Relaxed crystal structures

HgFeF5 (Immm), relaxed in r2SCAN:
{"group": "Immm", "cell": {"a": 3.882, "b": 6.699, "c": 8.132}, "sites": [["Hg", "2a", 0, 0, 0], ["Fe", "2c", 0.5, 0.5, 0], ["F", "2d", 0.5, 0, 0.5], ["F", "4h", 0, 0.2885, 0.5], ["F", "4i", 0, 0, 0.2654]]}

FeF3 (R32), relaxed in r2SCAN:
{"group": "R32", "cell": {"a": 5.053, "c": 14.53}, "sites": [["Fe", "6c", 0, 0, 0.0933], ["F", "9d", 0.2823, 0, 0], ["F", "9e", 0.6275, 0, 0.5]]}

FeF3 (Cmmm), relaxed in r2SCAN:
{"group": "Cmmm", "cell": {"a": 11.221, "b": 5.708, "c": 3.845}, "sites": [["Fe", "4g", 0.1362, 0, 0], ["F", "4i", 0, 0.2129, 0], ["F", "4e", 0.25, 0.25, 0], ["F", "4h", 0.14, 0, 0.5]]}

FeF4 (Cmmm), relaxed in r2SCAN:
{"group": "Cmmm", "cell": {"a": 7.29, "b": 6.016, "c": 2.981}, "sites": [["Fe", "2a", 0, 0, 0], ["F", "4g", 0.2336, 0, 0], ["F", "4j", 0, 0.2053, 0.5]]}

HgFeF6 (P-1), relaxed in r2SCAN:
{"group": "P-1", "cell": {"a": 5.796, "b": 5.425, "c": 5.867, "alpha": 53.17, "beta": 54.05, "gamma": 54.4}, "sites": [["Fe", "1a", 0, 0, 0], ["Hg", "1h", 0.5, 0.5, 0.5], ["F", "2i", 0.3916, 0.0815, 0.7647], ["F", "2i", 0.7956, 0.3884, 0.0239], ["F", "2i", 0.0503, 0.8223, 0.3445]]}

Hg2FeF5 (I-4), relaxed in r2SCAN:
{"group": "I-4", "cell": {"a": 7.347, "c": 6.68}, "sites": [["F", "2a", 0, 0, 0], ["Hg", "4e", 0, 0, 0.3117], ["Fe", "2c", 0, 0.5, 0.25], ["F", "8g", 0.1511, 0.3506, 0.3894]]}

Fe2F5 (P2/m), relaxed in r2SCAN:
{"group": "P2/m", "cell": {"a": 6.988, "b": 3.053, "c": 3.935, "beta": 107.89}, "sites": [["Fe", "1a", 0, 0, 0], ["Fe", "1h", 0.5, 0.5, 0.5], ["F", "1c", 0, 0, 0.5], ["F", "2n", 0.2092, 0.5, 0.1198], ["F", "2m", 0.3929, 0, 0.6908]]}

FeF4 (I4/mmm), relaxed in r2SCAN:
{"group": "I4/mmm", "cell": {"a": 3.814, "c": 8.391}, "sites": [["Fe", "2a", 0, 0, 0], ["F", "4c", 0, 0.5, 0], ["F", "4e", 0, 0, 0.2028]]}

FeF3 (Cmcm), relaxed in r2SCAN:
{"group": "Cmcm", "cell": {"a": 3.028, "b": 9.557, "c": 7.483}, "sites": [["Fe", "4a", 0, 0, 0], ["F", "4c", 0, 0.0475, 0.25], ["F", "8f", 0, 0.3753, 0.0409]]}
